Relaxed structures: R-3m Sb(0001) on Ia-3 La2O3(110)

11 cells of Sb(0001) on 2 of La2O3(110), with [41-50] along [001]; the film is strained by +4.2% and −2.3% in the plane and −1.3% along its normal. The learned potential PET-MAD placed the film on the substrate, for up to three pairs of terminations. DFT then relaxed up to 6 Å on each side of the interface, with the rest of the substrate held and the rest of the film rigid, and the same atoms of each slab alone.

The interface (La80O120Sb88), relaxed in r2SCAN+rVV10:
288
Lattice="6.5441 9.2548 0 -13.0883 9.2548 0 0 0 48" pbc="T T F"
O 0.89 4.561 7.025
O -2.382 13.815 7.025
La -8.377 9.527 7.082
La 1.439 9.527 7.082
O -8.988 11.761 7.094
O 0.828 11.761 7.094
O -2.701 6.402 7.226
O -5.974 15.656 7.226
La 1.665 2.4 7.313
La -4.869 6.988 7.287
O -7.165 7.501 7.305
O 2.652 7.501 7.305
La -1.607 11.655 7.313
La -8.14 16.243 7.287
La -1.365 4.477 7.472
La -4.638 13.732 7.472
O -0.659 2.122 7.563
O -10.521 9.3 7.637
O -0.705 9.3 7.637
O -3.931 11.377 7.563
La -8 5.77 8.802
La 1.816 5.771 8.802
O -5.491 5.663 9.009
O -4.188 8.332 8.969
O 5.628 8.331 8.969
O -8.764 14.918 9.009
La -1.796 7.83 9.092
O -7.461 10.192 9.055
O 2.355 10.192 9.055
La -5.069 17.084 9.092
La -8.335 12.527 9.189
La 1.481 12.527 9.189
O 2.262 3.368 9.333
O -2.686 3.611 9.284
O -0.551 5.779 9.286
O -1.01 12.623 9.333
O -5.958 12.866 9.284
O -3.823 15.034 9.286
La -1.785 1.32 9.4
La -5.057 10.575 9.4
O -7.58 6.903 10.949
O 2.236 6.903 10.949
O -10.604 9.168 10.884
O -0.788 9.168 10.884
La -5.093 7.082 10.981
La 4.723 7.082 10.981
O -0.532 2.456 11.107
O -3.804 11.711 11.107
La -1.616 4.638 11.186
O -2.722 6.813 11.237
La -8.191 9.261 11.186
La 1.626 9.261 11.186
La -4.888 13.893 11.186
O -5.994 16.067 11.237
La -11.262 11.44 11.397
La -1.446 11.44 11.397
O -8.776 11.613 11.396
O 1.04 11.613 11.396
O -5.745 9.308 11.479
O 4.071 9.308 11.479
La -11.266 7.966 12.938
La -1.45 7.966 12.938
O -2.721 3.458 13.009
O -5.503 5.945 13.023
O -5.993 12.713 13.009
O -8.775 15.2 13.023
O -0.551 5.642 13.098
O -3.823 14.896 13.098
La -1.45 1.42 13.166
O 2.231 3.675 13.234
La -7.994 6.048 13.166
La 1.822 6.048 13.166
La -4.722 10.675 13.166
O -1.041 12.929 13.234
O -8.921 8.362 13.309
O 0.895 8.362 13.309
O -12.193 10.156 13.324
O -2.377 10.156 13.324
La -5.095 3.602 13.394
La -8.367 12.857 13.394
La -1.823 4.759 14.941
O -5.649 9.246 14.87
O 4.167 9.246 14.87
La -5.095 14.014 14.941
O -2.488 7.166 14.959
O -5.76 16.421 14.959
O -9.032 11.274 15.08
O 0.784 11.274 15.08
La 1.636 2.314 15.17
La -4.908 6.941 15.17
La 4.908 6.941 15.17
La -1.636 11.569 15.17
O -0.784 2.609 15.259
O -4.056 11.863 15.259
O -7.328 6.716 15.38
O 2.488 6.716 15.38
La -7.994 9.123 15.398
La 1.822 9.123 15.398
O -4.167 4.636 15.47
O -7.439 13.891 15.47
La -1.45 1.025 16.945
La -4.722 10.28 16.945
O 2.377 3.726 17.016
O -0.895 5.52 17.031
O -0.895 12.981 17.016
O -4.167 14.775 17.031
O -12.047 10.208 17.106
O -2.231 10.208 17.106
La -1.822 7.834 17.174
O -9.265 8.241 17.241
O 0.551 8.241 17.241
La -8.367 12.462 17.174
La 1.45 12.462 17.174
La -5.095 17.089 17.174
O -4.313 7.937 17.316
O 5.503 7.937 17.316
O -7.095 10.424 17.331
O 2.721 10.424 17.331
La -8.367 5.916 17.402
La 1.45 5.916 17.402
La 1.45 2.446 18.949
O -4.056 4.558 18.877
La -1.822 11.7 18.949
O -7.328 13.812 18.877
O -1.041 2.271 18.967
O -4.313 11.525 18.967
O -7.095 7.071 19.088
O 2.721 7.071 19.088
La -1.636 4.627 19.177
La -8.18 9.255 19.177
La 1.636 9.255 19.177
La -4.908 13.882 19.177
O -9.265 11.438 19.267
O 0.551 11.438 19.267
La -4.722 6.809 19.406
O -2.231 6.984 19.388
La -7.994 16.064 19.406
O -5.503 16.239 19.388
O 0.784 4.697 19.477
O -2.488 13.952 19.477
La -4.741 3.363 20.961
O -9.291 8.073 21.019
O 0.548 8.075 21.006
O -2.216 10.537 21.027
La -7.987 12.601 20.951
O -7.083 10.254 21.106
O 2.734 10.284 21.07
O -12.077 10.58 21.066
La -1.464 1.431 21.196
La -7.977 6.046 21.174
La 1.824 6.042 21.181
O -4.278 8.305 21.227
O 5.496 8.333 21.221
La -4.726 10.684 21.187
O -5.641 5.553 21.306
O -5.633 13.016 21.321
O -8.937 14.795 21.325
O -2.367 3.787 21.382
La -1.826 8.227 21.381
La -5.121 17.495 21.391
La 1.497 9.383 22.921
O -9.113 11.739 22.881
O 0.783 11.76 22.949
O -2.261 13.858 22.918
O 0.791 4.673 22.975
La -8.366 9.347 22.958
O -5.77 15.961 23.135
O -2.424 6.697 23.206
La -4.936 6.988 23.228
La 4.867 6.98 23.238
La -1.626 11.565 23.19
La 1.604 2.288 23.25
O -7.32 7.209 23.284
O 2.432 7.217 23.286
O -4.046 11.4 23.393
La -4.691 13.809 23.441
O -0.865 2.161 23.484
La -1.485 4.499 23.453
O -10.738 9.244 23.573
O -0.857 9.237 23.553
O -5.424 5.282 24.698
O 2.696 10.357 24.673
O -4.022 8.621 24.8
O -7.265 10.235 24.805
O -8.913 14.684 24.791
La 1.881 5.553 24.947
O 5.781 8.526 24.854
La -1.382 14.803 24.916
La -8.373 12.467 25.015
O -6.053 12.827 24.995
La -1.922 8 25.087
O -3.66 15.298 25.107
La -5.081 17.051 25.098
O 2.273 3.339 25.209
La 1.361 12.382 25.175
O -0.94 12.507 25.22
La -5.175 10.664 25.293
La 4.752 10.45 25.393
O -0.747 5.849 25.593
O -2.493 3.634 25.684
Sb -2.102 5.117 26.935
Sb 0.583 1.972 28.028
Sb -4.32 13.11 28.108
Sb -9.631 8.07 28.197
Sb -1.393 9.809 28.23
Sb -7.364 16.438 28.154
Sb 1.68 6.396 28.283
Sb -5.542 8.908 28.299
Sb 2.709 10.549 28.324
Sb -0.132 13.966 28.275
Sb -8.473 12.251 28.399
Sb -0.281 4.467 29.211
Sb -4.186 3.89 29.548
Sb -3.177 8.028 29.59
Sb 5.202 9.69 29.644
Sb -4.962 15.611 29.61
Sb -2.015 12.314 29.689
Sb -7.314 7.178 29.764
Sb 0.901 8.822 29.771
Sb -10.274 10.472 29.751
Sb -6.069 11.445 29.758
Sb -9.097 14.771 29.794
Sb -2.008 2.87 31.94
Sb 2.16 3.708 31.938
Sb -3.732 10.327 31.862
Sb 0.429 11.317 31.901
Sb -4.966 6.231 31.952
Sb -0.821 7.097 31.96
Sb 3.366 7.92 31.959
Sb -12.112 8.751 31.956
Sb -7.935 9.597 31.96
Sb -6.722 13.8 31.966
Sb -2.6 14.632 31.958
Sb 0.364 1.992 33.431
Sb -2.61 5.357 33.431
Sb 1.554 6.198 33.431
Sb -9.749 7.881 33.431
Sb -5.585 8.722 33.431
Sb -1.42 9.564 33.431
Sb 2.744 10.405 33.431
Sb -8.559 12.088 33.431
Sb -4.395 12.929 33.431
Sb -0.23 13.77 33.431
Sb -7.369 16.294 33.431
Sb -4.381 3.693 35.66
Sb -0.217 4.534 35.66
Sb -7.356 7.058 35.66
Sb -3.192 7.899 35.66
Sb 0.973 8.741 35.66
Sb 5.137 9.582 35.66
Sb -10.331 10.423 35.66
Sb -6.166 11.265 35.66
Sb -2.002 12.106 35.66
Sb -9.141 14.63 35.66
Sb -4.976 15.472 35.66
Sb -2.017 2.808 37.13
Sb 2.147 3.65 37.13
Sb -4.992 6.174 37.13
Sb -0.827 7.015 37.13
Sb 3.337 7.856 37.13
Sb -12.131 8.698 37.13
Sb -7.966 9.539 37.13
Sb -3.802 10.38 37.13
Sb 0.363 11.222 37.13
Sb -6.776 13.746 37.13
Sb -2.612 14.587 37.13
Sb 0.333 1.879 39.445
Sb -2.642 5.244 39.445
Sb 1.523 6.086 39.445
Sb -9.781 7.768 39.445
Sb -5.616 8.61 39.445
Sb -1.452 9.451 39.445
Sb 2.713 10.292 39.445
Sb -8.591 11.975 39.445
Sb -4.426 12.816 39.445
Sb -0.262 13.658 39.445
Sb -7.401 16.182 39.445
Sb -4.441 3.525 40.924
Sb -0.277 4.366 40.924
Sb -7.416 6.89 40.924
Sb -3.252 7.732 40.924
Sb 0.913 8.573 40.924
Sb 5.077 9.414 40.924
Sb -10.391 10.256 40.924
Sb -6.226 11.097 40.924
Sb -2.062 11.938 40.924
Sb -9.201 14.462 40.924
Sb -5.036 15.304 40.924
